Relaxed structures from a DFT study of gaseous InMe2(NEtMe); name: (ethylmethylamido)dimethylindium

They can include metastable forms and fragments. An ion may have rearranged or come apart. Learned potentials proposed many of the starting structures.

The neutral form of InMe2(NEtMe) (5 C, 14 H, 1 In and 1 N atoms, singlet), relaxed in ωB97X-D3(BJ):
21
pbc="F F F"
In -1.339 -0.295 0.405
C -1.299 -2.409 0.737
H -2.189 -2.762 1.276
H -1.242 -2.938 -0.227
H -0.405 -2.681 1.32
C -2.788 1.22 0.828
H -3.08 1.732 -0.102
H -2.356 1.976 1.503
H -3.693 0.809 1.299
C 2.656 -0.33 0.01
C 1.425 -0.461 -0.893
N 0.317 0.401 -0.529
C 0.529 1.802 -0.823
H 3.458 -1.014 -0.312
H 3.064 0.692 -0.006
H 2.394 -0.572 1.054
H 1.08 -1.509 -0.868
H 1.727 -0.264 -1.943
H 1.362 2.252 -0.246
H 0.756 1.966 -1.896
H -0.376 2.385 -0.586

The cation of InMe2(NEtMe) (5 C, 14 H, 1 In and 1 N atoms, charge +1, doublet), relaxed in ωB97X-D3(BJ):
21
pbc="F F F"
In -1.226 0.719 0.195
C -1.693 1.344 -1.755
H -1.071 2.215 -2.014
H -1.474 0.538 -2.469
H -2.751 1.624 -1.839
C -1.599 0.406 2.239
H -0.955 1.075 2.83
H -2.649 0.611 2.487
H -1.359 -0.633 2.508
C 0.074 -2.069 -0.487
C 1.314 -1.204 -0.317
N 0.974 0.16 0.014
C 2.078 1.061 0.207
H -0.513 -2.117 0.446
H -0.562 -1.702 -1.31
H 0.35 -3.103 -0.74
H 1.929 -1.193 -1.238
H 1.978 -1.599 0.476
H 2.705 1.094 -0.703
H 2.723 0.699 1.029
H 1.727 2.075 0.442

The anion of InMe2(NEtMe) (5 C, 14 H, 1 In and 1 N atoms, charge -1, doublet), relaxed in ωB97X-D3(BJ):
21
pbc="F F F"
In -0.669 1.103 -0.387
C -0.979 2.438 1.361
H -1.08 1.831 2.28
H -0.149 3.149 1.506
H -1.908 3.022 1.232
C -2.514 -0.069 -0.778
H -2.516 -0.548 -1.771
H -2.61 -0.86 -0.012
H -3.399 0.588 -0.711
C 0.414 -1.956 -1.429
C 1.451 -1.225 -0.582
N 0.866 -0.245 0.296
C 1.885 0.359 1.113
H -0.361 -2.404 -0.786
H -0.09 -1.261 -2.119
H 0.884 -2.755 -2.029
H 2.216 -0.778 -1.268
H 2.015 -1.981 0.016
H 2.687 0.878 0.529
H 2.41 -0.395 1.747
H 1.447 1.108 1.793
